Relaxed point defects in Hf2N2Po (C2/c)

Each is one defect in a periodic cell, named by the atoms that it adds and removes. Nearby atoms may have rearranged, and its site needn't be the most stable one. Unless it was free, the lattice is the bulk crystal's, which may come from another functional.

One Po vacancy (Hf24N24Po11, charge +2), loosely relaxed in r2SCAN:
59
Lattice="4.6837 -6.1358 7.0148 4.6837 6.1358 7.0148 -8.6705 -6.1358 7.0311" pbc="T T T"
Po -0.499 -0.751 1.752
Hf 1.246 0.044 4.117
N 1.821 -2.037 4.284
N 1.825 2.072 4.31
Po -1.455 -3.383 5.273
N 1.868 -4.062 6.213
N 1.783 0.02 6.159
Hf 2.367 -1.995 6.259
Hf -4.239 -4.095 6.388
Hf 2.423 2.024 6.364
Hf -6.402 -6.116 7.653
Hf 0.328 -4.061 7.685
Hf 0.29 0.004 7.675
N 0.882 -6.112 7.839
N -5.833 -4.063 7.804
N 0.909 2.056 7.845
N 0.984 -2.011 7.864
Po -2.492 -4.836 8.768
Po -2.491 -0.753 8.772
Po 4.182 0.933 8.761
N 0.855 -8.175 9.731
N -5.863 -6.112 9.712
N 0.853 -4.062 9.743
N 0.775 0.03 9.737
Hf -5.303 -8.182 9.852
Hf 1.422 -6.114 9.899
Hf -5.31 -4.061 9.867
Hf 1.439 2.026 9.903
Hf 1.314 -2.003 9.956
Hf -0.677 -8.173 11.166
Hf -0.738 -4.095 11.164
Hf -0.757 0.051 11.19
Hf 5.952 2.02 11.173
N -0.136 -6.128 11.335
N -0.189 -2.026 11.345
Hf 6.007 -1.997 11.277
N 6.593 0.018 11.379
N -0.108 2.062 11.355
Po 3.259 -1.435 12.081
Po 3.19 -5.394 12.304
Po -3.518 -3.389 12.281
Po -3.543 -7.582 12.494
N -0.105 -8.162 13.223
N -0.188 -4.073 13.212
N -0.158 0.008 13.232
N 6.553 -2.036 13.253
Hf 0.461 -6.083 13.377
Hf 0.382 -2.036 13.401
Hf 7.131 0.045 13.42
Hf -1.612 -8.139 14.61
Hf -1.736 -4.112 14.666
Hf 5.005 -2.046 14.717
N -1.074 -6.107 14.828
N -1.153 -2.04 14.835
Po 2.19 -2.733 15.789
N -1.284 -8.149 16.7
N -1.206 -4.082 16.721
Hf -0.588 -6.133 16.892
Po 1.202 -5.399 19.287

One Hf vacancy (Hf23N24Po12, charge -4), loosely relaxed in r2SCAN:
59
Lattice="4.6837 -6.1358 7.0148 4.6837 6.1358 7.0148 -8.6705 -6.1358 7.0311" pbc="T T T"
Po -0.522 -0.712 1.751
Hf 1.269 0.011 4.157
N 1.814 2.028 4.342
N 1.841 -2.026 4.361
Po -1.473 -3.386 5.245
N 1.843 -4.082 6.225
N 1.825 0.002 6.233
Hf -4.352 -4.031 6.416
Hf 2.447 -2.029 6.38
Hf 2.388 2.05 6.358
Hf 0.275 -4.088 7.641
Hf -6.384 -6.126 7.663
Hf 0.282 -0.016 7.674
N 0.844 -6.127 7.814
N 0.849 -2.047 7.811
N 0.847 2.047 7.824
N -5.76 -4.19 7.85
Po -2.534 -4.842 8.738
Po 4.162 -2.684 8.822
Po -2.47 -0.783 8.762
Po 4.181 1.326 8.76
N 0.841 -8.17 9.704
N -5.921 -6.14 9.748
N 0.784 -4.088 9.686
N 0.854 -0.006 9.696
Hf -5.313 -4.041 9.809
Hf 1.421 -2.078 9.847
Hf -5.274 -8.145 9.935
Hf 1.361 -6.122 9.882
Hf 1.385 2.038 9.884
Hf 6.018 -2.039 11.14
Hf -0.69 -8.171 11.221
Hf -0.738 -4.068 11.192
Hf -0.709 -0.009 11.17
Hf 5.977 2.066 11.166
N -0.185 -6.107 11.296
N -0.121 -2.047 11.313
N 6.491 0.028 11.348
N -0.157 2.02 11.294
Po -3.474 -7.563 12.265
Po 3.153 -5.408 12.288
Po -3.469 -3.431 12.339
Po 3.163 -1.296 12.305
N 0.086 -8.174 13.064
N -0.165 -4.058 13.179
N 6.517 -2.045 13.24
N -0.186 -0.015 13.177
Hf 0.35 -6.189 13.431
Hf 0.423 -2.033 13.381
Hf 7.07 0.012 13.359
Hf -1.663 -4.082 14.71
Hf 4.962 -2.05 14.679
N -1.024 -5.999 14.887
N -1.052 -2.023 14.864
Po 2.188 -2.842 15.737
N -1.181 -4.042 16.79
Hf -0.608 -6.19 16.85
N -1.024 -8.175 17.013
Po 1.192 -5.448 19.302

One interstitial N atom (Hf24N25Po12, charge -1), loosely relaxed in r2SCAN:
61
Lattice="4.6837 -6.1358 7.0148 4.6837 6.1358 7.0148 -8.6705 -6.1358 7.0311" pbc="T T T"
Po -0.506 -0.763 1.766
Hf 1.303 0.068 4.143
N 1.866 -2.008 4.305
N 1.834 2.083 4.334
Po -1.509 -3.417 5.361
N 1.857 -4.059 6.193
N 1.839 0.031 6.206
Hf 2.433 2.083 6.34
Hf 2.411 -2.003 6.361
Hf -4.432 -4.013 6.562
Hf -6.493 -6.167 7.64
Hf 0.353 -4.082 7.694
N -6.206 -4.037 7.722
Hf 0.304 0.034 7.674
N 0.95 -6.11 7.849
N 0.886 -2.004 7.838
N 0.912 2.082 7.834
N -3.665 -3.861 8.458
Po 4.113 -2.772 8.775
Po -2.478 -0.849 8.786
Po 4.191 1.325 8.766
Po -2.155 -5.259 8.886
Hf -5.328 -4.014 9.644
N 0.853 -8.146 9.724
N -5.87 -6.099 9.659
N 0.905 -4.055 9.747
N 0.841 0.043 9.727
Hf -5.288 -8.158 9.871
Hf 1.465 -6.123 9.91
Hf 1.427 -2.003 9.89
Hf 1.419 2.069 9.914
Hf -0.702 -8.177 11.175
Hf -0.634 -4.069 11.21
Hf 5.952 -2.028 11.172
Hf -0.694 0.06 11.196
Hf 5.958 2.085 11.17
N 6.538 0.029 11.333
N -0.135 2.081 11.319
N -0.057 -6.126 11.369
N -0.093 -2.007 11.372
Po -3.522 -7.42 12.224
Po -3.446 -3.395 12.197
Po 3.222 -5.407 12.301
Po 3.2 -1.318 12.338
N -0.284 -8.129 13.245
N 6.548 -2.012 13.221
N -0.12 -4.067 13.263
N -0.204 0.032 13.265
Hf 0.422 -6.128 13.427
Hf 0.428 -1.997 13.41
Hf 7.127 0.04 13.363
Hf -1.875 -8.074 14.636
Hf -1.72 -4.057 14.657
Hf 5.017 -2.029 14.689
N -1.16 -6.076 14.827
N -1.133 -2.03 14.839
Po 2.227 -2.936 15.792
N -1.281 -8.113 16.67
N -1.189 -4.057 16.727
Hf -0.618 -6.116 16.881
Po 1.173 -5.399 19.216

One interstitial N atom (Hf24N25Po12, charge -3), loosely relaxed in r2SCAN:
61
Lattice="4.6837 -6.1358 7.0148 4.6837 6.1358 7.0148 -8.6705 -6.1358 7.0311" pbc="T T T"
Po -0.481 -0.802 1.759
Hf 1.273 -0.004 4.172
N 1.844 -2.086 4.299
N 1.836 2.01 4.384
Po -1.491 -3.287 5.288
N 1.822 -4.128 6.188
N 1.865 -0.042 6.213
Hf 2.408 -2.086 6.343
Hf -4.271 -4.024 6.367
Hf 2.442 2.019 6.375
Hf -6.367 -6.124 7.66
Hf 0.298 -4.136 7.678
Hf 0.371 -0.027 7.72
N 0.91 -6.148 7.834
N 0.876 -2.093 7.843
N 0.914 2.039 7.834
N -5.766 -4.13 7.855
Po -2.466 -4.664 8.821
Po 4.123 -2.821 8.755
Po 4.178 1.289 8.82
Po -2.259 0.055 8.855
N 0.878 -8.192 9.692
N -5.878 -6.117 9.743
N 0.831 -4.137 9.729
N 0.98 -0.04 9.742
Hf -5.299 -8.183 9.896
Hf 1.431 -6.165 9.916
Hf -5.314 -4.049 9.901
Hf 1.439 -2.119 9.883
Hf 1.463 2.05 9.885
Hf -0.759 -8.182 11.056
Hf 6.033 1.961 11.12
Hf -0.672 -4.157 11.236
Hf -0.586 0.003 11.186
N -0.127 -6.188 11.325
Hf 5.851 -2.052 11.255
N -0.063 2.027 11.294
N -0.088 -2.093 11.359
N 6.548 -0.057 11.355
Po -3.573 -7.422 12.231
Po 3.197 -5.378 12.286
Po -3.488 -3.285 12.253
Po 3.181 -1.229 12.324
N -0.418 -8.283 13.004
N -0.158 -4.146 13.291
N 6.554 -2.071 13.258
N -0.104 0.015 13.251
Hf 0.399 -2.067 13.409
Hf 7.13 -0.01 13.364
Hf 0.301 -6.35 13.58
Hf -1.684 -8.249 14.684
N -1.55 -6.086 14.722
Hf -1.749 -4.076 14.679
Hf 5.023 -2.056 14.678
N -1.118 -2.006 14.847
N 0.302 -7.621 15.25
Po 2.18 -2.526 15.721
Hf -0.574 -6.369 16.67
N -1.121 -4.132 16.703
N -1.485 -8.276 16.812
Po 1.234 -5.379 19.332

One interstitial N atom (Hf24N25Po12, charge -2, atomic moments summing to 0.6 μB), loosely relaxed in r2SCAN:
61
Lattice="4.6837 -6.1358 7.0148 4.6837 6.1358 7.0148 -8.6705 -6.1358 7.0311" pbc="T T T"
Po -0.474 -0.838 1.762
Hf 1.277 -0.007 4.165
N 1.85 -2.084 4.305
N 1.847 2.012 4.373
Po -1.49 -3.307 5.269
N 1.819 -4.129 6.189
N 1.865 -0.041 6.211
Hf -4.255 -4.046 6.363
Hf 2.406 -2.092 6.35
Hf 2.441 2.024 6.373
Hf -6.365 -6.13 7.676
Hf 0.293 -4.142 7.673
Hf 0.36 -0.026 7.672
N 0.909 -6.153 7.835
N 0.851 -2.087 7.83
N 0.899 2.03 7.827
N -5.749 -4.122 7.857
Po -2.465 -4.714 8.816
Po 4.13 -2.852 8.752
Po 4.168 1.258 8.815
N 0.873 -8.2 9.697
N -5.864 -6.122 9.746
N 0.828 -4.133 9.727
N 0.904 -0.037 9.721
Hf -5.296 -8.189 9.908
Hf 1.435 -6.171 9.908
Hf -5.299 -4.061 9.913
Hf 1.412 -2.104 9.873
Hf 1.447 2.03 9.878
Hf -0.738 -8.179 11.094
Hf 6.01 1.97 11.129
Hf -0.68 -4.161 11.223
Hf 5.863 -2.055 11.236
Hf -0.63 0.001 11.209
N -0.115 -6.184 11.333
N -0.126 -2.086 11.345
N -0.085 2.021 11.301
N 6.539 -0.051 11.353
Po -3.548 -7.455 12.249
Po 3.216 -5.39 12.258
Po -3.49 -3.3 12.258
Po 3.166 -1.256 12.296
N -0.356 -8.27 13.053
N 6.545 -2.072 13.248
N -0.115 0.007 13.242
N -0.164 -4.137 13.283
Hf 0.393 -2.073 13.391
Hf 7.124 -0.015 13.365
Hf 0.307 -6.305 13.569
Hf -1.661 -8.25 14.698
N -1.506 -6.092 14.734
Hf -1.76 -4.071 14.681
Hf 5.022 -2.059 14.678
N -1.11 -2.011 14.851
N 0.463 -7.532 15.321
Po 2.199 -2.52 15.745
Po 2.313 -5.954 15.827
Hf -0.594 -6.321 16.701
N -1.137 -4.126 16.706
N -1.446 -8.262 16.796
Po 1.231 -5.396 19.341

One interstitial Hf atom (Hf25N24Po12, charge +2), loosely relaxed in r2SCAN:
61
Lattice="4.6837 -6.1358 7.0148 4.6837 6.1358 7.0148 -8.6705 -6.1358 7.0311" pbc="T T T"
Po -0.508 -0.902 1.821
Hf 1.299 -0.024 4.131
N 1.892 -2.061 4.332
N 1.823 2.026 4.307
Po -1.457 -3.978 5.066
N 1.811 -4.115 6.21
N 1.826 -0.014 6.216
Hf 2.421 2.059 6.349
Hf -4.308 -4.151 6.42
Hf 2.344 -2.062 6.363
Hf -2.017 -2.052 7.032
Hf 0.292 0.038 7.619
Hf -6.44 -6.173 7.688
Hf 0.284 -4.178 7.656
N 0.473 -2.066 7.705
N 0.902 -6.196 7.827
N -5.844 -4.1 7.82
N 0.868 2.088 7.79
Po -2.485 -4.669 8.73
Po 4.137 -2.874 8.709
Po 4.185 1.182 8.688
Po -2.555 -0.058 8.964
N 0.795 -8.188 9.729
N -5.842 -6.139 9.732
N 0.805 -4.115 9.69
N 0.805 -0.007 9.679
Hf 1.304 -2.064 9.815
Hf 1.349 2.027 9.816
Hf -5.249 -8.192 9.892
Hf 1.4 -6.166 9.86
Hf -5.32 -4.09 9.907
Hf -0.634 -8.184 11.239
Hf -0.729 -4.082 11.195
Hf 5.914 -2.055 11.163
Hf -0.684 -0.005 11.236
Hf 6.017 2.034 11.152
N -0.129 -2.059 11.324
N 6.511 -0.017 11.343
N -0.138 -6.133 11.362
N -0.138 2.03 11.376
Po -3.511 -3.21 12.229
Po 3.137 -1.546 12.23
Po 3.153 -5.564 12.318
Po -3.471 -7.384 12.353
N -0.233 -4.049 13.228
N 6.501 -2.054 13.186
N -0.203 -0.064 13.262
N 0.201 -8.182 13.358
Hf 0.381 -6.069 13.397
Hf 0.397 -2.061 13.422
Hf 7.121 -0.023 13.374
Hf 4.955 -2.049 14.642
Hf -1.674 -8.188 14.689
Hf -1.768 -4.089 14.696
N -1.146 -6.134 14.845
N -1.148 -2.058 14.882
Po 2.209 -2.513 15.842
N -1.226 -8.188 16.721
N -1.154 -4.097 16.725
Hf -0.66 -6.15 16.915
Po 1.174 -5.298 19.366

N in place of one Po atom (Hf24N25Po11, charge -1), loosely relaxed in r2SCAN:
60
Lattice="4.6837 -6.1358 7.0148 4.6837 6.1358 7.0148 -8.6705 -6.1358 7.0311" pbc="T T T"
Po -0.481 -0.691 1.813
Hf 1.359 -0.072 4.253
N 2.008 -2.068 4.368
N 1.841 2.019 4.372
Po -1.416 -3.425 5.338
N 1.989 -4.094 6.295
N 1.983 -0.027 6.278
Hf -4.383 -4.037 6.424
Hf 2.491 2.028 6.397
Hf 2.832 -2.093 6.612
Hf -6.469 -6.139 7.664
Hf 0.416 -4.061 7.683
Hf 0.417 -0.059 7.654
N 0.894 -6.136 7.846
N -5.961 -4.085 7.814
N 4.462 -2.283 7.774
N 1.084 -2.051 7.909
N 0.931 2.017 7.856
Po -2.514 -4.764 8.744
Po -2.589 -0.747 8.787
Po 4.188 1.213 8.875
N 0.874 -8.2 9.727
N -5.899 -6.124 9.698
N 0.879 -4.097 9.773
N 0.793 -0.005 9.755
Hf -5.26 -8.181 9.88
Hf 1.438 -6.151 9.909
Hf -5.381 -4.063 9.851
Hf 1.422 2.011 9.909
Hf 1.365 -2.042 9.979
Hf -0.723 -8.175 11.184
Hf -0.733 -4.139 11.178
Hf -0.753 0.027 11.209
N -0.088 -6.153 11.339
N -0.191 -2.064 11.34
Hf 5.95 -2.043 11.288
N -0.134 2.039 11.349
Hf 6.065 2.092 11.267
N 6.571 -0.014 11.41
Po -3.379 -7.165 11.909
Po 3.23 -1.426 12.111
Po -3.541 -3.171 12.262
Po 3.225 -5.513 12.378
N -0.288 -8.199 13.201
N -0.261 -4.127 13.234
N -0.204 -0.006 13.242
N 6.545 -2.063 13.264
Hf 0.32 -2.076 13.421
Hf 7.167 -0.004 13.429
Hf 0.284 -6.209 13.452
Hf -2.206 -8.24 14.674
Hf -1.805 -4.112 14.702
Hf 5.02 -2.082 14.731
N -1.305 -6.163 14.828
N -1.18 -2.053 14.838
Po 2.234 -2.818 15.616
N -1.433 -8.197 16.685
N -1.167 -4.112 16.717
Hf -0.687 -6.207 16.84
Po 1.193 -5.226 19.272

N in place of one Hf atom (Hf23N25Po12, charge -3), loosely relaxed in r2SCAN:
60
Lattice="4.6837 -6.1358 7.0148 4.6837 6.1358 7.0148 -8.6705 -6.1358 7.0311" pbc="T T T"
Po -0.556 -0.736 1.692
Hf 1.219 0.003 4.121
N 1.82 -2.03 4.321
N 1.763 2.041 4.287
Po -1.488 -3.411 5.172
N 1.821 -4.087 6.18
N 1.813 0.004 6.171
Hf 2.425 -2.026 6.337
Hf 2.342 2.054 6.294
Hf -4.388 -4.048 6.363
Hf -6.43 -6.163 7.606
Hf 0.247 -4.093 7.609
Hf 0.29 -0.013 7.646
N 0.817 -6.129 7.776
N -5.812 -4.214 7.784
N 0.844 -2.054 7.769
N 0.829 2.055 7.789
Po -2.396 -0.71 8.645
Po 4.221 1.319 8.636
Po -2.549 -4.856 8.706
Po 4.14 -2.703 8.75
N 0.749 -4.094 9.644
N 0.8 -8.171 9.671
N -5.98 -6.17 9.693
Hf -5.37 -4.109 9.72
N 0.86 -0.012 9.666
Hf 1.334 -6.127 9.85
Hf 1.401 -2.09 9.808
Hf -5.267 -8.13 9.913
Hf 1.353 2.045 9.855
N -4.518 -2.123 10.098
Hf -0.785 -4.079 11.131
Hf -0.737 -0.026 11.116
Hf 5.95 2.074 11.142
Hf -0.732 -8.17 11.183
Hf 5.835 -2.029 11.172
N -0.194 2.013 11.243
N -0.214 -6.112 11.254
N -0.153 -2.064 11.264
N 6.463 0.008 11.311
Po -3.497 -7.442 12.218
Po 3.133 -5.417 12.215
Po -3.568 -3.27 12.307
Po 3.138 -1.283 12.282
N 0.052 -8.188 13.026
N -0.248 -4.082 13.132
N -0.222 -0.041 13.128
N 6.43 -2.042 13.178
Hf 0.369 -2.066 13.341
Hf 7.042 0.013 13.337
Hf 0.319 -6.199 13.393
Hf -1.661 -4.1 14.738
Hf 4.91 -2.051 14.662
N -1.074 -2.041 14.839
N -0.996 -6.013 14.917
Po 2.154 -2.831 15.704
N -1.175 -4.033 16.787
N -1.193 -8.193 16.922
Hf -0.598 -6.146 16.885
Po 1.168 -5.334 19.29

N in place of one Hf atom (Hf23N25Po12, charge -5), loosely relaxed in r2SCAN:
60
Lattice="4.6837 -6.1358 7.0148 4.6837 6.1358 7.0148 -8.6705 -6.1358 7.0311" pbc="T T T"
Po -0.547 -0.72 1.785
Hf 1.217 0.011 4.192
N 1.8 -2.023 4.391
N 1.793 2.02 4.374
Po -1.406 -3.533 5.209
N 1.864 -4.081 6.26
N 1.786 0.001 6.257
Hf -4.446 -3.961 6.432
Hf 2.429 -2.016 6.397
Hf 2.37 2.038 6.388
Hf -6.419 -6.134 7.692
Hf 0.272 -4.085 7.658
Hf 0.245 -0.022 7.694
N 0.819 -6.128 7.824
N 0.828 -2.046 7.836
N 0.817 2.035 7.837
N -5.801 -4.227 7.924
Po -2.555 -4.776 8.74
Po 4.128 -2.672 8.845
Po -2.503 -0.747 8.807
Po 4.164 1.315 8.771
N 0.853 -8.178 9.672
N 0.773 -4.088 9.709
N 0.826 -0.012 9.715
N -5.977 -6.15 9.783
Hf 1.323 -6.135 9.906
Hf -5.333 -4.063 9.853
Hf 1.399 -2.077 9.874
Hf 1.351 2.039 9.899
Hf -5.315 -8.133 9.967
Hf -0.711 -8.179 11.211
Hf -0.757 -4.065 11.222
Hf 6.008 -2.048 11.163
Hf -0.737 -0.01 11.203
Hf 5.986 2.057 11.213
N -0.253 -6.102 11.278
N -0.137 -2.046 11.34
N -0.216 2.007 11.278
N 6.478 0.016 11.381
Po -3.577 -7.507 12.217
Po 3.129 -5.424 12.302
Po -3.476 -3.386 12.346
Po 3.141 -1.327 12.313
N 0.826 -8.18 12.738
N -0.181 -4.074 13.207
N -0.21 -0.001 13.204
N -0.621 -8.169 13.268
N 6.512 -2.055 13.266
Hf 0.256 -6.259 13.438
Hf 0.401 -2.029 13.407
Hf 7.058 0.002 13.391
Hf -1.684 -4.075 14.748
Hf 4.949 -2.057 14.691
N -1.064 -2.019 14.888
N -1.073 -5.974 14.956
Po 2.175 -2.793 15.78
N -1.182 -4.032 16.822
Hf -0.62 -6.186 16.882
N -1.033 -8.184 17.046
Po 1.178 -5.401 19.338

N in place of one Hf atom (Hf23N25Po12, charge -4, atomic moments summing to 0.7 μB), loosely relaxed in r2SCAN:
60
Lattice="4.6837 -6.1358 7.0148 4.6837 6.1358 7.0148 -8.6705 -6.1358 7.0311" pbc="T T T"
Po -0.548 -0.772 1.689
Hf 1.235 0.007 4.134
N 1.807 -2.031 4.327
N 1.777 2.046 4.315
Po -1.499 -3.344 5.231
N 1.821 -4.094 6.185
N 1.845 0.007 6.178
Hf 2.428 -2.037 6.339
Hf 2.377 2.055 6.316
Hf -4.382 -4.038 6.38
Hf -6.428 -6.165 7.608
Hf 0.247 -4.089 7.607
Hf 0.316 -0.004 7.66
N 0.822 -6.127 7.783
N -5.824 -4.218 7.783
N 0.852 -2.05 7.776
N 0.851 2.06 7.804
Po -2.362 -0.626 8.632
Po -2.551 -4.832 8.71
Po 4.096 -2.755 8.773
Po 4.172 1.274 8.75
N 0.742 -4.089 9.647
N 0.82 -8.165 9.682
N -5.973 -6.166 9.701
Hf -5.389 -4.073 9.725
N 0.876 -0.008 9.675
Hf 1.406 -2.092 9.811
Hf -5.285 -8.145 9.913
Hf 1.341 -6.113 9.856
N -4.643 -2.065 9.862
Hf 1.381 2.047 9.866
Hf -0.72 -0.014 11.123
Hf 5.94 2.063 11.137
Hf -0.713 -8.167 11.195
Hf -0.774 -4.065 11.155
Hf 5.825 -2.044 11.18
N -0.208 -6.105 11.263
N -0.141 -2.051 11.273
N 6.459 0.002 11.325
N -0.176 2.021 11.259
Po -3.53 -7.577 12.223
Po 3.15 -5.367 12.198
Po 3.135 -1.24 12.293
Po -3.487 -3.465 12.366
N 0.061 -8.175 13.039
N -0.188 -4.061 13.144
N -0.209 -0.027 13.137
N 6.447 -2.045 13.193
Hf 0.392 -2.046 13.348
Hf 7.048 0.008 13.337
Hf 0.335 -6.183 13.396
Hf -1.686 -4.078 14.681
Hf 4.93 -2.049 14.674
N -1.062 -2.034 14.832
N -1.031 -5.991 14.858
Po 2.171 -2.793 15.699
N -1.346 -8.18 16.805
Hf -0.666 -6.169 16.83
N -1.212 -4.03 16.769
Po 1.171 -5.454 19.242

Po in place of one N atom (Hf24N23Po13, charge +1), loosely relaxed in r2SCAN:
60
Lattice="4.6837 -6.1358 7.0148 4.6837 6.1358 7.0148 -8.6705 -6.1358 7.0311" pbc="T T T"
Po -0.463 -0.786 1.628
Hf 1.232 0.03 4.13
N 1.881 -1.984 4.29
Po -1.457 -4.056 5.281
Po -1.444 -1.025 5.255
N 1.848 0.096 6.131
N 1.895 -4.048 6.178
Hf 2.458 -1.976 6.332
Hf -4.28 -4.058 6.381
Hf 2.521 2.077 6.397
Hf 0.3 0.067 7.597
Hf -6.392 -6.092 7.655
Hf 0.397 -4.066 7.696
N 0.938 -6.118 7.803
N -5.767 -4.045 7.838
N 0.934 -1.98 7.801
N 1.018 2.084 7.854
Po 4.252 -2.777 8.691
Po 4.256 1.27 8.728
Po -2.451 -4.858 8.822
Po -2.466 -0.757 8.839
N 0.861 -8.151 9.692
N -5.891 -6.026 9.735
N 0.907 -4.051 9.698
N 0.832 0.041 9.679
Hf -5.159 -4.066 9.845
Hf -5.223 -8.091 9.894
Hf 1.496 -6.138 9.865
Hf 1.477 -1.982 9.859
Hf 1.444 2.058 9.857
Hf 5.96 -1.978 11.139
Hf 6.06 2.084 11.122
Hf -0.663 -8.131 11.162
Hf -0.625 -4.048 11.19
Hf -0.681 0.038 11.167
N -0.023 -2.01 11.347
N 6.586 0.013 11.305
N -0.095 2.082 11.337
N -0.016 -6.095 11.352
Po 3.574 -4.136 12.231
Po -3.452 -7.28 12.257
Po -3.407 -3.191 12.287
Po 3.246 -0.997 12.267
N 6.543 -2.067 13.143
N -0.14 -8.148 13.225
N -0.095 -4.059 13.249
N -0.158 0.033 13.224
Hf 0.483 -6.118 13.41
Hf 0.465 -1.985 13.413
Hf 7.15 0.032 13.351
Hf 5.017 -2.05 14.633
Hf -1.677 -8.137 14.693
Hf -1.638 -4.051 14.681
N -1.061 -6.101 14.866
N -1.071 -1.981 14.864
Po 2.24 -2.767 15.796
N -1.086 -4.035 16.74
N -1.153 -8.183 16.756
Hf -0.513 -6.12 16.91
Po 1.24 -5.203 19.288

Po in place of one Hf atom (Hf23N24Po13, charge -2), loosely relaxed in r2SCAN:
60
Lattice="4.6837 -6.1358 7.0148 4.6837 6.1358 7.0148 -8.6705 -6.1358 7.0311" pbc="T T T"
Po -0.508 -0.951 1.755
Hf 1.261 0.006 4.151
N 1.856 2.036 4.34
N 1.843 -2.04 4.353
Po -1.472 -3.392 5.24
N 1.805 -4.079 6.206
N 1.815 -0.001 6.215
Hf -4.311 -4.03 6.404
Hf 2.411 -2.039 6.364
Hf 2.398 2.042 6.369
Hf -6.389 -6.132 7.649
Hf 0.26 -4.08 7.649
Hf 0.276 -0.008 7.67
N 0.859 -6.111 7.817
N 0.862 -2.036 7.814
N 0.834 2.057 7.812
N -5.7 -4.227 7.871
Po -2.502 -4.811 8.763
Po -2.462 -0.734 8.793
Po 4.137 1.243 8.759
Po 3.926 -3.369 8.889
N 0.841 -8.16 9.696
N -5.926 -6.154 9.735
N 0.771 -4.074 9.692
N 0.835 0.006 9.698
Hf -5.265 -4.107 9.838
Hf -5.301 -8.168 9.888
Hf 1.395 -6.115 9.869
Hf 1.386 -2.05 9.871
Hf 1.382 2.051 9.871
Hf -0.67 -8.157 11.208
Hf -0.739 -4.069 11.179
Hf 6.008 -2.026 11.191
Hf -0.715 0.019 11.171
Hf 5.948 2.051 11.182
N -0.152 -6.099 11.296
N -0.133 -2.035 11.31
N -0.156 2.039 11.298
N 6.568 0.029 11.376
Po -3.534 -7.322 12.129
Po 3.212 -1.314 12.227
Po 3.182 -5.417 12.268
Po -3.477 -3.282 12.331
N 0.083 -8.162 13.077
N -0.161 -4.059 13.182
N 6.525 -2.033 13.237
N -0.178 -0.019 13.18
Hf 0.445 -6.169 13.373
Hf 0.427 -2.025 13.365
Hf 7.11 0.03 13.407
Hf -1.672 -4.054 14.667
Hf 4.973 -2.038 14.678
N -1.059 -2.039 14.849
N -0.922 -5.983 14.898
Po -2.485 -7.753 15.033
Po 2.18 -2.742 15.749
N -1.204 -4.053 16.769
N -1.065 -8.167 16.88
Hf -0.536 -6.095 16.941
Po 1.198 -5.282 19.34

Po in place of one Hf atom (Hf23N24Po13, charge -1, atomic moments summing to 0.6 μB), loosely relaxed in r2SCAN:
60
Lattice="4.6837 -6.1358 7.0148 4.6837 6.1358 7.0148 -8.6705 -6.1358 7.0311" pbc="T T T"
Po -0.492 -0.931 1.763
Hf 1.283 0.002 4.153
N 1.86 2.039 4.349
N 1.861 -2.046 4.354
Po -1.487 -3.376 5.232
N 1.811 -4.08 6.213
N 1.82 -0.003 6.217
Hf -4.296 -4.04 6.399
Hf 2.41 -2.038 6.378
Hf 2.415 2.038 6.378
Hf -6.399 -6.128 7.659
Hf 0.268 -4.084 7.66
Hf 0.278 0.002 7.668
N 0.862 -6.117 7.827
N 0.854 -2.032 7.815
N 0.859 2.056 7.824
N -5.737 -4.181 7.866
Po -2.516 -4.823 8.774
Po -2.484 -0.743 8.789
Po 4.188 1.133 8.754
Po 4.01 -3.239 8.902
N 0.855 -8.165 9.709
N -5.89 -6.146 9.737
N 0.789 -4.071 9.702
N 0.815 0.01 9.706
Hf -5.296 -8.188 9.871
Hf 1.404 -6.114 9.877
Hf -5.276 -4.088 9.853
Hf 1.374 -2.034 9.88
Hf 1.4 2.04 9.882
Hf -0.668 -8.157 11.192
Hf -0.738 -4.07 11.182
Hf 5.983 -2.033 11.208
Hf -0.73 0.026 11.181
Hf 5.952 2.049 11.176
N -0.141 -6.102 11.301
N -0.148 -2.032 11.316
N -0.141 2.042 11.309
N 6.558 0.018 11.375
Po -3.528 -7.22 12.111
Po 3.184 -5.395 12.27
Po -3.497 -3.261 12.327
Po 3.198 -1.309 12.258
N 0.025 -8.16 13.106
N -0.177 -4.068 13.195
N 6.528 -2.039 13.236
N -0.188 -0.013 13.196
Hf 0.451 -6.155 13.373
Hf 0.415 -2.029 13.37
Hf 7.103 0.028 13.408
Hf -1.711 -4.064 14.662
Hf 4.982 -2.045 14.691
Po -2.339 -7.883 14.816
N -1.083 -2.045 14.849
N -0.981 -6.024 14.888
Po 2.178 -2.769 15.771
N -1.14 -8.153 16.836
N -1.202 -4.069 16.752
Hf -0.55 -6.109 16.947
Po 1.185 -5.258 19.335
